Relaxed point defects in Cu2MgIn2S5 (Cm)

Each is one defect in a periodic cell, named by the atoms that it adds and removes. Nearby atoms may have rearranged, and its site needn't be the most stable one. Unless it was free, the lattice is the bulk crystal's, which may come from another functional.

One S vacancy (Cu10In10Mg5S24, charge +2), relaxed in r2SCAN:
49
Lattice="-1.4834 7.9093 5.3072 8.7667 1.9773 5.3238 2.9669 3.9546 -10.6143" pbc="T T T"
Cu 2.902 4.474 -10.209
In 4.077 5.912 -7.341
In 7.845 5.945 -6.262
S 5.564 5.917 -5.352
Cu 1.47 3.974 -5.258
Cu 1.392 7.389 -4.911
S 9.539 5.905 -4.476
Cu 5.225 7.902 -4.255
Cu 5.187 3.938 -4.227
S 3.009 3.965 -3.534
S 3.045 7.936 -3.532
S 3.057 11.851 -3.517
Mg 9.112 7.862 -3.076
S 6.735 3.967 -2.485
S 6.717 7.9 -2.474
S 6.671 11.84 -2.419
In 2.555 5.937 -2.088
In 2.581 2.027 -2.047
In 2.537 9.882 -2.05
S 10.552 7.871 -1.164
In 6.357 5.924 -0.965
In 6.351 9.829 -0.935
S 4.093 1.972 -0.058
S 4.056 5.934 -0.068
S 4.061 9.874 -0.049
S 8.038 5.941 0.827
S 8.038 9.894 0.858
Cu 3.698 3.959 1.082
Cu 3.67 7.9 1.105
S 1.484 3.896 1.708
S 1.446 7.98 1.704
Mg 7.643 3.965 2.163
Mg 7.651 7.898 2.215
Mg 7.665 11.862 2.243
S 5.247 3.948 2.841
In 1.752 5.946 2.947
S 5.233 7.89 2.856
S 9.045 3.967 4.114
S 9.054 7.916 4.168
S 9.048 11.903 4.194
In 4.888 9.916 4.296
In 5.008 5.907 4.373
S 2.65 5.918 5.229
Cu 8.778 5.932 5.248
Cu 8.752 9.907 5.232
S 6.577 9.889 6.122
S 6.636 5.907 6.212
Cu 2.27 7.897 6.348
Mg 5.89 7.915 7.231

One S vacancy (Cu10In10Mg5S24, charge -2), relaxed in r2SCAN:
49
Lattice="-1.4834 7.9093 5.3072 8.7667 1.9773 5.3238 2.9669 3.9546 -10.6143" pbc="T T T"
In 4.125 5.925 -7.272
In 8.259 5.632 -6.676
S 1.82 5.95 -6.416
S 5.816 5.867 -5.487
Cu 1.527 3.954 -5.287
Cu 11.696 5.943 -5.217
S 9.542 5.966 -4.398
Cu 5.276 3.948 -4.306
Cu 5.262 7.771 -4.24
S 3.071 3.947 -3.522
S 3.037 7.894 -3.538
S 2.982 11.848 -3.466
Mg 9.146 7.898 -3.05
S 6.764 7.755 -2.48
S 6.746 3.923 -2.429
In 2.565 5.934 -2.081
In 2.554 1.996 -2.049
In 2.597 9.84 -1.992
In 6.425 10.214 -1.496
S 10.501 11.873 -1.086
In 6.398 5.923 -0.942
S 4.07 5.916 -0.063
S 4.162 9.851 -0.091
S 4.085 1.967 -0.007
Cu -0.008 7.893 0.029
Cu 10.158 9.894 0.095
S 7.947 9.895 0.772
S 8.087 5.927 0.873
Cu 3.736 7.92 1.076
Cu 3.71 3.973 1.153
S 1.495 3.94 1.794
S 1.519 7.912 1.808
Mg 7.656 7.973 2.16
Mg 7.699 11.848 2.158
Mg 7.633 3.972 2.259
S 5.269 4.126 2.866
S 5.243 7.938 2.884
In 1.012 5.916 3.227
S 9.053 3.975 4.22
S 9.042 7.902 4.163
S 9.052 11.842 4.182
In 4.907 5.968 4.41
In 4.923 9.901 4.382
S 2.563 5.864 5.236
Cu 8.688 5.959 5.385
Cu 1.971 7.852 6.07
S 6.556 9.857 6.225
S 6.496 6.055 6.302
Mg 5.864 8.003 7.751

One S vacancy (Cu10In10Mg5S24, charge -1, atomic moments summing to 0.6 μB), relaxed in r2SCAN:
49
Lattice="-1.4834 7.9093 5.3072 8.7667 1.9773 5.3238 2.9669 3.9546 -10.6143" pbc="T T T"
In 4.097 5.936 -7.3
In 8.079 5.538 -6.579
S 5.736 5.885 -5.443
Cu 1.516 3.961 -5.287
Cu 11.673 5.944 -5.235
S 9.494 5.935 -4.453
Cu 5.255 3.95 -4.269
Cu 5.263 7.802 -4.219
S 3.047 3.956 -3.522
S 3.041 7.889 -3.538
S 2.973 11.855 -3.486
Mg 9.139 7.891 -3.086
S 6.751 3.963 -2.432
S 6.753 7.91 -2.448
In 2.542 1.998 -2.067
In 2.559 5.933 -2.071
In 2.598 9.843 -2.02
In 6.457 10.227 -1.22
S 10.563 7.918 -1.121
S 10.528 11.87 -1.087
In 6.391 5.982 -0.959
S 4.079 5.916 -0.061
S 4.151 9.872 -0.08
S 4.082 1.982 -0.038
Cu 0.002 7.901 0.026
Cu 10.206 9.878 0.07
S 8.014 9.9 0.832
S 8.072 5.934 0.857
Cu 3.72 3.971 1.143
Cu 3.745 7.912 1.069
S 1.508 3.948 1.791
S 1.534 7.918 1.796
Mg 7.635 3.978 2.243
Mg 7.662 7.944 2.187
Mg 7.703 11.866 2.205
S 5.263 3.975 2.88
S 5.251 7.909 2.877
In 1.044 5.929 3.224
S 9.046 3.966 4.207
S 9.046 7.903 4.179
S 9.073 11.856 4.197
In 4.905 5.906 4.364
In 4.912 9.9 4.352
S 2.583 5.882 5.245
Cu 8.715 5.947 5.372
Cu 1.946 7.878 6.017
S 6.508 6.012 6.247
S 6.552 9.876 6.2
Mg 6.054 7.973 7.654

One Mg vacancy (Cu10In10Mg4S25, charge -2), loosely relaxed in r2SCAN:
49
Lattice="-1.4834 7.9093 5.3072 8.7667 1.9773 5.3238 2.9669 3.9546 -10.6143" pbc="T T T"
In 4.043 5.952 -7.384
In 7.894 5.87 -6.329
S 5.581 5.939 -5.384
Cu 1.485 3.955 -5.302
Cu 1.5 7.968 -5.322
S 9.519 5.952 -4.455
Cu 5.219 3.95 -4.248
Cu 5.217 7.932 -4.236
S 3.018 3.95 -3.534
S 3.016 7.912 -3.533
S 2.994 11.883 -3.537
Mg 9.179 7.992 -3.138
S 6.741 3.937 -2.451
S 6.751 7.915 -2.451
S 6.788 11.868 -2.495
In 2.559 1.95 -2.08
In 2.556 5.936 -2.08
In 2.565 9.905 -2.089
S 10.443 11.868 -1.177
S 10.539 7.914 -1.128
In 6.398 5.931 -0.969
In 6.405 9.972 -1.016
S 4.079 1.971 -0.081
S 4.09 5.919 -0.076
S 4.092 9.865 -0.078
S 8.05 5.912 0.864
S 8.038 9.869 0.855
Cu 3.716 3.942 1.095
Cu 3.717 7.893 1.094
S 1.516 3.97 1.776
S 1.519 7.892 1.767
Mg 7.674 3.863 2.197
Mg 7.643 7.896 2.236
Mg 7.671 11.872 2.2
S 5.259 3.956 2.859
S 5.245 7.899 2.869
In 0.933 5.931 3.26
S 9.063 3.962 4.175
S 9.066 7.906 4.178
S 9.061 11.856 4.168
In 4.943 5.916 4.438
In 4.959 9.866 4.441
S 2.584 5.94 5.204
Cu -1.475 7.869 5.279
Cu 8.689 5.925 5.358
Cu 8.694 9.893 5.36
S 6.557 6.016 6.202
S 6.565 9.809 6.208
Cu 2.249 7.902 6.44

One Mg vacancy (Cu10In10Mg4S25, charge -1, atomic moments summing to 0.9 μB), relaxed in r2SCAN:
49
Lattice="-1.4834 7.9093 5.3072 8.7667 1.9773 5.3238 2.9669 3.9546 -10.6143" pbc="T T T"
In 4.054 5.951 -7.374
In 7.887 5.874 -6.341
S 5.581 5.93 -5.387
Cu 1.542 8.01 -5.358
S 9.505 5.951 -4.448
Cu 5.218 3.944 -4.25
Cu 5.217 7.924 -4.236
S 3.013 3.941 -3.541
S 3.014 7.89 -3.534
S 3.007 11.865 -3.529
Mg 9.154 7.993 -3.126
S 6.724 3.929 -2.452
S 6.735 7.91 -2.455
S 6.811 11.868 -2.493
In 2.594 1.953 -2.076
In 2.564 5.914 -2.076
In 2.569 9.879 -2.078
S 10.54 7.924 -1.118
S 10.471 11.917 -1.137
In 6.386 5.927 -0.976
In 6.398 9.967 -1.023
S 4.08 1.963 -0.066
S 4.082 5.918 -0.073
S 4.089 9.862 -0.081
Cu 0.005 0.013 0.003
Cu 10.248 5.931 0.011
S 8.046 9.875 0.839
S 8.045 5.915 0.851
Cu 3.713 3.942 1.094
Cu 3.717 7.894 1.093
S 1.508 3.969 1.78
S 1.515 7.894 1.764
Mg 7.653 3.874 2.175
Mg 7.63 7.902 2.216
Mg 7.648 11.861 2.201
S 5.25 3.966 2.86
S 5.236 7.9 2.868
In 0.984 5.94 3.261
S 9.067 3.968 4.153
S 9.059 7.895 4.167
S 9.056 11.85 4.166
In 4.95 5.926 4.435
In 4.958 9.861 4.444
S 2.592 5.936 5.213
Cu 8.682 9.884 5.345
Cu 8.671 5.909 5.356
S 6.559 6.021 6.218
S 6.567 9.805 6.215
Cu 2.265 7.892 6.465

One In vacancy (Cu10In9Mg5S25, charge -3), loosely relaxed in r2SCAN:
49
Lattice="-1.4834 7.9093 5.3072 8.7667 1.9773 5.3238 2.9669 3.9546 -10.6143" pbc="T T T"
In 4.055 5.978 -7.373
In 7.893 6.076 -6.345
S 5.584 5.924 -5.374
Cu 1.487 3.946 -5.3
Cu 1.488 7.933 -5.318
S 9.511 5.923 -4.445
Cu 5.225 7.979 -4.288
Cu 5.223 3.944 -4.229
S 3.013 3.936 -3.53
S 3.02 7.907 -3.542
S 3.016 11.901 -3.531
Mg 9.183 8.013 -3.174
S 6.731 3.919 -2.421
S 6.739 7.895 -2.438
S 6.752 11.892 -2.44
In 2.556 1.929 -2.068
In 2.535 5.93 -2.087
In 2.568 9.908 -2.115
S 10.547 11.889 -1.151
S 10.535 7.902 -1.141
In 6.392 9.913 -0.986
In 6.372 5.917 -0.943
S 4.073 1.982 -0.078
S 4.057 5.925 -0.09
S 4.075 9.876 -0.099
S 8.058 5.917 0.857
S 8.046 9.862 0.859
Cu 3.761 3.946 1.148
Cu 3.73 7.901 1.127
S 1.532 3.98 1.793
S 1.506 7.878 1.774
Mg 7.637 11.858 2.207
Mg 7.553 3.941 2.264
Mg 7.543 7.878 2.266
S 5.244 4.032 2.877
S 5.228 7.844 2.851
In 1.195 5.924 3.397
S 9.058 3.985 4.176
S 9.046 7.879 4.171
S 9.063 11.845 4.158
In 4.895 9.705 4.312
S 2.74 5.938 5.227
Cu 8.757 2 5.331
Cu 8.74 9.858 5.337
Cu 8.655 5.942 5.443
S 6.475 5.932 6.083
S 6.548 9.9 6.159
Cu 2.26 7.85 6.34
Mg 6.235 7.813 7.444

One In vacancy (Cu10In9Mg5S25, charge -2, atomic moments summing to 0.9 μB), loosely relaxed in r2SCAN:
49
Lattice="-1.4834 7.9093 5.3072 8.7667 1.9773 5.3238 2.9669 3.9546 -10.6143" pbc="T T T"
In 4.054 5.978 -7.373
In 7.895 6.077 -6.348
S 5.582 5.92 -5.379
Cu 1.484 3.94 -5.311
S 9.512 5.912 -4.45
Cu 5.211 7.973 -4.304
Cu 5.224 3.94 -4.227
S 3.015 7.906 -3.552
S 3.011 3.935 -3.54
S 3.012 11.892 -3.539
Mg 9.171 7.989 -3.164
S 6.731 3.925 -2.427
S 6.736 7.89 -2.445
S 6.758 11.891 -2.441
In 2.547 1.944 -2.078
In 2.561 5.925 -2.092
In 2.574 9.895 -2.102
S 10.561 11.895 -1.152
S 10.541 7.9 -1.144
In 6.398 9.905 -0.985
In 6.378 5.914 -0.945
S 4.069 1.991 -0.088
S 4.063 5.929 -0.086
S 4.084 9.875 -0.096
Cu 10.245 9.91 -0.007
S 8.058 5.919 0.854
S 8.051 9.849 0.857
Cu 3.766 3.943 1.148
Cu 3.759 7.912 1.138
S 1.532 3.997 1.79
S 1.52 7.889 1.775
Mg 7.524 3.951 2.25
Mg 7.639 11.845 2.208
Mg 7.533 7.871 2.267
S 5.215 4.056 2.897
S 5.22 7.824 2.884
In 1.199 5.948 3.381
S 9.037 3.982 4.167
S 9.07 7.882 4.165
S 9.071 11.835 4.16
In 4.909 9.721 4.305
Cu 8.747 1.998 5.332
S 2.7 5.95 5.275
Cu 8.747 9.847 5.344
Cu 8.66 5.946 5.442
S 6.497 5.914 6.095
S 6.549 9.901 6.164
Cu 2.249 7.877 6.352
Mg 6.234 7.818 7.444

One interstitial S atom (Cu10In10Mg5S26, charge -2), loosely relaxed in r2SCAN:
51
Lattice="-1.4834 7.9093 5.3072 8.7667 1.9773 5.3238 2.9669 3.9546 -10.6143" pbc="T T T"
S 2.587 3.957 -8.677
S 5.59 4.368 -8.056
In 3.742 5.925 -7.297
In 7.21 5.697 -6.651
S 1.843 9.892 -6.465
S 5.185 6.123 -5.183
S 8.926 5.853 -4.946
Cu 5.226 4.041 -4.165
Cu 5.143 8.046 -3.992
S 2.979 4.031 -3.499
S 2.935 8.197 -3.375
Mg 9.27 7.594 -3.184
S 7.151 11.671 -2.6
S 6.847 4.021 -2.459
S 6.801 7.899 -2.396
In 2.546 1.988 -2.141
In 2.553 6.084 -2.113
In 2.494 10.246 -1.931
S 10.258 8.065 -0.96
In 6.47 9.958 -0.975
In 6.357 5.941 -0.943
S 4.143 2.018 -0.194
Cu 0.052 3.928 -0.059
S 4.039 5.963 -0.094
S 4.154 9.946 0.018
Cu 10.134 5.988 0.087
Cu 0.002 7.844 0.112
Cu 10.178 10.024 0.214
S 7.944 5.88 0.944
Cu 3.615 3.957 0.981
S 7.981 9.991 0.997
Cu 3.783 7.954 1.084
S 1.452 3.917 1.791
S 1.586 7.878 1.797
Mg 7.551 3.823 2.238
Mg 7.666 7.929 2.224
Mg 7.916 12.146 2.194
S 5.127 3.876 2.735
S 5.276 7.84 2.885
In 1.147 5.905 3.257
S 9.052 3.912 4.106
S 9.066 7.902 4.175
In 4.934 5.777 4.331
In 4.975 9.91 4.264
S 8.993 11.82 4.407
Cu 8.261 1.959 5
S 2.652 5.9 5.242
S 6.66 5.695 6.076
S 6.561 9.801 6.146
Cu 2.672 7.922 6.232
Mg 6.47 7.708 7.408

One interstitial S atom (Cu10In10Mg5S26, charge -1, atomic moments summing to 0.8 μB), loosely relaxed in r2SCAN:
51
Lattice="-1.4834 7.9093 5.3072 8.7667 1.9773 5.3238 2.9669 3.9546 -10.6143" pbc="T T T"
S 2.548 4.009 -8.724
S 5.52 4.316 -8.069
In 3.781 5.982 -7.291
In 7.257 5.673 -6.697
S 1.817 9.889 -6.479
S 5.27 6.094 -5.192
S 8.937 5.853 -4.909
Cu 5.222 4.03 -4.155
Cu 5.153 8.006 -4.016
S 2.992 4.032 -3.489
S 2.953 8.17 -3.401
Mg 9.262 7.634 -3.157
S 7.099 11.669 -2.594
S 6.839 4.007 -2.449
S 6.804 7.895 -2.393
In 2.555 1.995 -2.131
In 2.552 6.074 -2.096
In 2.536 10.201 -1.945
In 6.356 5.932 -0.937
S 10.308 8.057 -0.95
S 0.271 9.877 -0.938
In 6.46 9.923 -0.949
S 4.131 2.012 -0.172
Cu 0.033 3.928 -0.06
S 4.043 5.963 -0.085
S 4.157 9.932 0.032
Cu 10.157 5.995 0.106
Cu 0.016 7.874 0.088
Cu 10.172 10.015 0.206
S 7.967 5.899 0.931
Cu 3.62 3.961 0.991
S 7.999 9.981 0.994
Cu 3.781 7.943 1.097
S 1.453 3.939 1.782
S 1.581 7.899 1.791
Mg 7.564 3.858 2.218
Mg 7.661 7.925 2.238
Mg 7.886 12.118 2.22
S 5.139 3.865 2.739
S 5.271 7.835 2.893
In 1.135 5.934 3.242
S 9.05 3.917 4.113
S 9.065 7.908 4.183
In 4.924 5.776 4.33
In 4.962 9.901 4.272
Cu 8.215 1.953 4.998
S 2.633 5.887 5.233
S 6.642 5.717 6.087
S 6.576 9.831 6.135
Cu 2.624 7.904 6.24
Mg 6.436 7.746 7.387

One interstitial Mg atom (Cu10In10Mg6S25, charge +2), relaxed in r2SCAN:
51
Lattice="-1.4834 7.9093 5.3072 8.7667 1.9773 5.3238 2.9669 3.9546 -10.6143" pbc="T T T"
In 4.364 5.929 -7.068
S 1.888 5.922 -6.668
In 8.016 5.95 -6.299
Cu 1.508 4.016 -5.397
S 5.791 5.931 -5.156
S 9.603 6.018 -4.382
Cu 5.147 7.954 -4.226
Cu 5.187 3.922 -4.142
S 2.974 4 -3.57
S 2.962 7.905 -3.589
S 3.013 11.951 -3.499
Mg 8.773 7.892 -2.918
S 6.733 11.853 -2.457
S 6.754 3.943 -2.42
S 6.494 7.916 -2.322
In 2.643 2.003 -2.123
In 2.559 5.955 -2.079
In 2.527 9.864 -2.103
S 10.555 11.769 -1.171
In 6.302 5.868 -0.873
In 6.298 9.947 -0.867
S 4.084 1.962 -0.088
Cu 10.248 9.785 -0.054
S 3.993 9.903 -0.051
S 4.001 5.91 -0.023
S 8.095 5.953 0.807
S 8.078 9.908 0.813
Cu 3.681 3.907 1.058
Cu 3.706 7.916 1.089
Mg -0.346 1.97 1.274
S 1.492 3.86 1.807
S 1.513 7.91 1.759
Mg 7.671 3.968 2.146
Mg 7.668 7.923 2.177
Mg 7.682 11.848 2.24
S 5.257 3.952 2.801
S 5.263 7.897 2.837
In 1.091 5.95 3.214
S 9.078 3.958 4.137
S 9.045 8.003 4.149
S 9.057 11.883 4.186
In 4.889 5.917 4.303
In 4.916 9.861 4.356
S 2.6 5.927 5.229
Cu 8.788 6.072 5.21
Cu -1.388 7.777 5.174
Cu 8.75 9.942 5.358
S 6.559 5.798 6.184
S 6.571 9.851 6.17
Cu 2.24 7.91 6.365
Mg 6.18 7.863 7.502

One interstitial In atom (Cu10In11Mg5S25, charge +3), loosely relaxed in r2SCAN:
51
Lattice="-1.4834 7.9093 5.3072 8.7667 1.9773 5.3238 2.9669 3.9546 -10.6143" pbc="T T T"
In 3.923 5.948 -7.417
In 7.507 5.755 -6.122
S 5.27 5.872 -5.286
S 9.436 5.902 -4.531
Cu 5.057 3.852 -4.189
Cu 5.074 7.909 -4.216
S 2.922 11.886 -3.575
S 2.847 3.88 -3.523
S 2.894 7.917 -3.539
Mg 9.021 7.86 -3.123
S 6.662 3.916 -2.483
S 6.634 7.856 -2.487
S 6.696 11.829 -2.412
In 2.514 5.947 -2.067
In 2.526 9.895 -2.096
In 2.988 1.956 -1.905
S 0.508 2.132 -1.265
S 10.429 8.059 -1.193
S 10.477 11.9 -1.137
In 6.323 5.888 -0.97
In 6.309 9.802 -0.954
Cu 10.068 6.134 -0.16
S 4.028 5.898 -0.065
Cu 0.12 7.89 -0.076
S 3.999 9.86 -0.083
Cu 0.016 4.009 0.02
S 4.252 1.943 0.133
Cu 10.13 9.967 0.061
S 7.95 5.836 0.867
S 7.966 9.836 0.855
Cu 3.679 3.957 1.102
Cu 3.704 7.885 1.06
Mg 9.59 4.093 1.364
S 1.501 3.965 1.773
S 1.505 7.955 1.799
Mg 7.614 7.837 2.194
Mg 7.588 11.815 2.177
S 5.204 7.886 2.861
S 5.055 3.808 2.967
In 7.333 2.871 3.171
In 1.037 5.927 3.241
S 9.004 7.912 4.161
S 8.97 11.925 4.176
In 4.812 5.929 4.367
In 5.008 9.881 4.361
Cu 8.72 2.068 5.25
S 2.516 5.91 5.258
S 6.577 5.812 6.064
S 6.665 9.81 6.265
Cu 2.184 7.848 6.445
Mg 6.154 7.653 7.523

One interstitial In atom (Cu10In11Mg5S25, charge +1), loosely relaxed in r2SCAN:
51
Lattice="-1.4834 7.9093 5.3072 8.7667 1.9773 5.3238 2.9669 3.9546 -10.6143" pbc="T T T"
In 4.287 6.07 -7.42
S 1.942 5.946 -6.581
In 8.331 5.973 -6.282
Cu 1.554 3.96 -5.523
S 5.827 5.934 -5.518
Cu 5.216 4.058 -4.357
Cu 5.236 7.838 -4.398
S 3.025 4.019 -3.702
S 8.766 5.917 -3.659
S 3.041 7.853 -3.686
S 2.838 11.86 -3.606
Cu 10.869 5.943 -2.9
Mg 8.986 8.191 -2.941
S 6.669 11.867 -2.586
S 6.542 3.77 -2.47
S 6.572 8.098 -2.497
In 2.667 2.024 -2.294
In 2.558 5.916 -2.162
In 2.637 9.736 -2.165
S 10.592 11.668 -1.36
In 6.427 5.948 -1.229
S 0.362 9.835 -1.212
In 6.274 10.012 -0.981
S 4.129 5.943 -0.22
S 3.948 1.934 -0.143
S 4.001 9.921 -0.106
Cu 10.223 9.834 -0.02
S 8.097 5.967 0.592
S 8.042 9.894 0.742
Cu 3.746 3.981 0.899
Cu 3.739 7.882 0.955
S 1.554 3.989 1.598
S 1.528 7.913 1.618
Mg 7.604 4.049 1.991
Mg 7.645 7.862 2.052
Mg 7.468 11.559 2.392
S 5.224 3.993 2.689
S 5.238 7.882 2.753
In 1.156 5.95 3.059
S 9.131 4.171 3.896
S 9.028 7.946 4.028
In 4.853 5.894 4.217
In 4.775 9.762 4.351
In 8.193 2.017 4.889
S 2.547 5.91 5.122
Cu 8.759 6.023 5.241
Cu 8.699 9.838 5.265
S 6.56 5.892 6
S 6.53 9.877 6.081
Cu 2.203 7.86 6.261
Mg 6.097 7.858 7.354

One interstitial In atom (Cu10In11Mg5S25, charge +2, atomic moments summing to 0.7 μB), relaxed in r2SCAN:
51
Lattice="-1.4834 7.9093 5.3072 8.7667 1.9773 5.3238 2.9669 3.9546 -10.6143" pbc="T T T"
Cu 2.225 3.932 -7.72
In 4.113 6.137 -7.378
In 7.831 5.939 -6.412
S 5.593 5.952 -5.414
S 9.423 5.914 -4.444
Cu 5.185 7.937 -4.353
Cu 5.201 3.968 -4.343
S 3.018 3.981 -3.684
S 3.008 7.853 -3.648
S 3.046 11.856 -3.355
Mg 9.043 8.017 -3.187
S 6.672 7.95 -2.574
S 6.708 11.869 -2.568
S 6.662 3.929 -2.545
In 2.601 2.022 -2.246
In 2.519 5.885 -2.169
In 2.622 9.674 -2.055
S 10.534 11.526 -1.429
S 10.53 7.891 -1.272
In 6.319 5.951 -1.108
In 6.349 9.898 -1.056
S 4.01 1.956 -0.178
S 4.04 5.928 -0.18
S 4.086 9.876 -0.09
Cu 10.196 5.931 -0.003
Cu 10.194 9.83 0.045
S 8.01 5.973 0.669
S 8.022 9.853 0.738
Cu 3.729 3.948 0.934
Cu 3.698 7.879 0.98
S 1.535 3.975 1.599
S 1.495 7.941 1.635
Mg 7.576 4.015 1.988
Mg 7.61 7.883 2.11
Mg 7.543 11.737 2.148
S 5.212 3.945 2.722
S 5.206 7.901 2.744
In 1.114 5.947 3.039
S 9.044 4.294 3.881
S 9.019 7.993 4.049
S 9.034 11.849 4.057
In 4.822 5.926 4.209
In 4.83 9.862 4.25
In -1.342 7.917 5.036
S 2.517 5.937 5.111
Cu 8.726 6.091 5.264
Cu 8.695 9.864 5.292
S 6.527 5.914 5.97
S 6.521 9.901 6.044
Cu 2.245 7.897 6.264
Mg 6.102 7.877 7.292

S in place of one Cu atom (Cu9In10Mg5S26, charge +1), loosely relaxed in r2SCAN:
50
Lattice="-1.4834 7.9093 5.3072 8.7667 1.9773 5.3238 2.9669 3.9546 -10.6143" pbc="T T T"
In 3.966 6.019 -7.361
In 7.798 5.94 -6.231
S 5.49 5.948 -5.39
S 9.362 5.925 -4.402
Cu 5.196 3.982 -4.241
Cu 5.17 7.914 -4.232
S 3.007 3.999 -3.56
S 2.98 7.909 -3.535
S 3.188 11.909 -3.433
Mg 9.048 7.892 -3.09
S 6.68 3.94 -2.444
S 6.662 7.913 -2.437
S 6.77 11.866 -2.402
In 2.721 2.015 -2.127
In 2.56 5.936 -2.059
In 2.488 9.859 -2.079
S 0.39 2.145 -1.175
S 10.579 11.605 -1.192
S 10.472 7.857 -1.138
In 6.35 5.925 -0.951
In 6.329 9.882 -0.943
S 4.107 1.968 -0.054
S 4.055 5.939 -0.051
S 4.02 9.915 -0.085
Cu 0.004 7.907 -0.011
Cu -0.021 4.038 0.086
Cu 10.219 5.902 0.052
Cu 10.166 9.756 0.086
S 8.026 5.905 0.862
S 7.992 9.868 0.873
Cu 3.741 3.948 1.064
Cu 3.715 7.937 1.063
S 1.515 7.922 1.75
S 1.557 3.967 1.769
Mg 7.623 3.929 2.21
Mg 7.64 7.885 2.222
Mg 7.587 11.866 2.22
S 5.234 7.913 2.846
S 5.243 3.937 2.854
In 1.148 5.96 3.228
S 9.047 7.906 4.173
S 9.005 11.863 4.175
In 4.893 5.925 4.326
In 4.925 9.881 4.369
S -0.78 7.976 4.958
S 2.608 5.934 5.256
S 6.55 5.904 6.147
S 6.595 9.865 6.184
Cu 2.378 7.906 6.437
Mg 6.158 7.876 7.501

S in place of one Mg atom (Cu10In10Mg4S26, charge -2), loosely relaxed in r2SCAN:
50
Lattice="-1.4834 7.9093 5.3072 8.7667 1.9773 5.3238 2.9669 3.9546 -10.6143" pbc="T T T"
In 4.053 5.975 -7.331
S 1.818 5.894 -6.322
In 7.899 5.972 -6.256
S 1.733 9.879 -6.007
Cu 1.5 3.895 -5.257
S 5.578 5.992 -5.342
Cu 11.596 6.009 -5.144
Cu 1.492 7.809 -5.052
Cu 5.22 3.98 -4.259
S 9.436 6.124 -4.319
Cu 5.264 8.01 -4.235
S 3.037 3.896 -3.512
S 2.976 11.915 -3.486
S 3.108 7.887 -3.411
Mg 9.265 8.346 -2.981
S 6.746 4.017 -2.484
S 6.8 8.035 -2.454
S 6.662 11.961 -2.452
In 2.59 1.86 -2.125
In 2.608 5.878 -2.058
In 2.559 9.915 -2.069
S 0.339 5.939 -1.185
In 6.446 6.019 -1.012
In 6.382 10.038 -0.992
Cu 0.178 3.872 -0.193
S 4.078 1.941 -0.125
S 4.147 5.908 -0.081
S 4.068 9.889 -0.064
S 8.057 5.945 0.857
S 8 9.91 0.891
Cu 3.738 3.912 1.033
Cu 3.672 7.884 1.036
S 1.548 3.903 1.703
S 1.473 7.802 1.72
Mg 7.642 3.885 2.139
Mg 7.636 7.913 2.236
Mg 7.682 11.952 2.192
S 5.234 3.964 2.802
S 5.214 7.973 2.778
In 0.678 5.82 3.09
S 9.089 3.844 4.077
S 9.054 11.849 4.161
In 4.748 5.985 4.26
In 4.936 9.933 4.36
S 2.463 5.961 5.114
Cu 8.669 9.888 5.311
S 6.691 5.795 5.697
S 6.531 9.851 6.122
Cu 2.197 7.889 6.41
S 6.906 6.9 7.752

S in place of one Mg atom (Cu10In10Mg4S26, charge -4), loosely relaxed in r2SCAN:
50
Lattice="-1.4834 7.9093 5.3072 8.7667 1.9773 5.3238 2.9669 3.9546 -10.6143" pbc="T T T"
In 4.004 5.972 -7.289
In 7.853 5.872 -6.235
S 5.516 5.966 -5.329
Cu 11.651 5.982 -5.099
Cu 5.059 8.069 -4.439
S 9.465 6.037 -4.346
Cu 5.275 3.943 -4.163
S 3.048 3.91 -3.496
S 3.043 7.893 -3.412
S 7.043 8.638 -3.443
S 2.959 11.911 -3.421
Mg 9.404 8.269 -3.182
S 6.717 4.17 -2.353
S 6.58 11.84 -2.35
In 2.666 1.859 -2.104
In 2.685 5.883 -1.986
In 2.565 9.904 -1.994
S 0.408 1.82 -1.218
S 0.397 6.006 -1.172
In 6.438 9.589 -1.14
S 10.503 7.888 -1.025
In 6.395 6.547 -0.908
S 10.367 11.865 -0.739
Cu 0.474 3.892 -0.267
S 4.108 1.947 -0.068
S 4.069 5.838 0.045
S 4.104 9.865 -0.029
Cu 10.205 5.913 0.126
Cu 10.174 9.829 0.24
S 7.924 9.86 0.942
S 8.064 5.914 1.014
Cu 3.729 7.867 1.12
Cu 3.787 3.863 1.166
S 1.46 7.847 1.689
S 1.573 3.887 1.777
Mg 7.615 3.896 2.233
Mg 7.582 11.915 2.212
Mg 7.578 7.872 2.333
S 5.215 3.963 2.979
In 0.478 5.864 2.956
S 5.162 7.919 2.961
S 9.027 11.915 4.15
In 4.957 10.02 4.35
In 4.604 5.884 4.666
S 2.183 6.091 4.936
Cu 8.651 9.961 5.306
S 6.958 5.786 5.485
S 6.521 9.906 6.155
Cu 2.191 7.884 6.44
S 6.934 6.787 7.38

S in place of one Mg atom (Cu10In10Mg4S26, charge -1, atomic moments summing to 0.8 μB), loosely relaxed in r2SCAN:
50
Lattice="-1.4834 7.9093 5.3072 8.7667 1.9773 5.3238 2.9669 3.9546 -10.6143" pbc="T T T"
In 4.042 5.997 -7.349
S 1.8 5.809 -6.358
In 7.855 5.954 -6.301
S 1.828 10.039 -6.138
S 5.558 5.978 -5.356
Cu 1.545 7.912 -5.417
Cu 1.464 3.851 -5.23
Cu 11.63 6.083 -5.132
S 9.437 6.027 -4.387
Cu 5.226 3.961 -4.258
Cu 5.209 7.97 -4.223
S 3.034 3.924 -3.53
S 3.013 7.924 -3.538
S 2.981 11.928 -3.497
Mg 9.174 8.08 -3.01
S 6.727 3.961 -2.463
S 6.744 7.97 -2.456
S 6.692 11.965 -2.491
In 2.595 1.929 -2.103
In 2.572 5.922 -2.111
In 2.543 9.917 -2.079
In 6.395 5.964 -0.996
In 6.401 10.03 -1.041
S 4.073 1.983 -0.101
Cu 0.105 3.939 -0.137
S 4.087 5.942 -0.108
S 4.084 9.894 -0.105
S 8.039 9.908 0.821
S 8.022 5.91 0.856
Cu 3.706 3.962 1.042
Cu 3.703 7.919 1.041
S 1.516 3.977 1.746
S 1.504 7.877 1.727
Mg 7.651 3.85 2.154
Mg 7.641 7.922 2.19
Mg 7.648 11.888 2.193
S 5.233 3.976 2.808
S 5.231 7.956 2.805
In 0.981 5.935 3.215
S 9.085 3.927 4.105
S 9.08 7.936 4.124
S 9.038 11.833 4.158
In 4.84 5.973 4.295
In 4.951 9.894 4.418
S 2.563 5.976 5.215
Cu 8.665 9.881 5.337
S 6.688 5.814 5.892
S 6.546 9.771 6.195
Cu 2.202 7.945 6.429
S 6.854 6.707 8
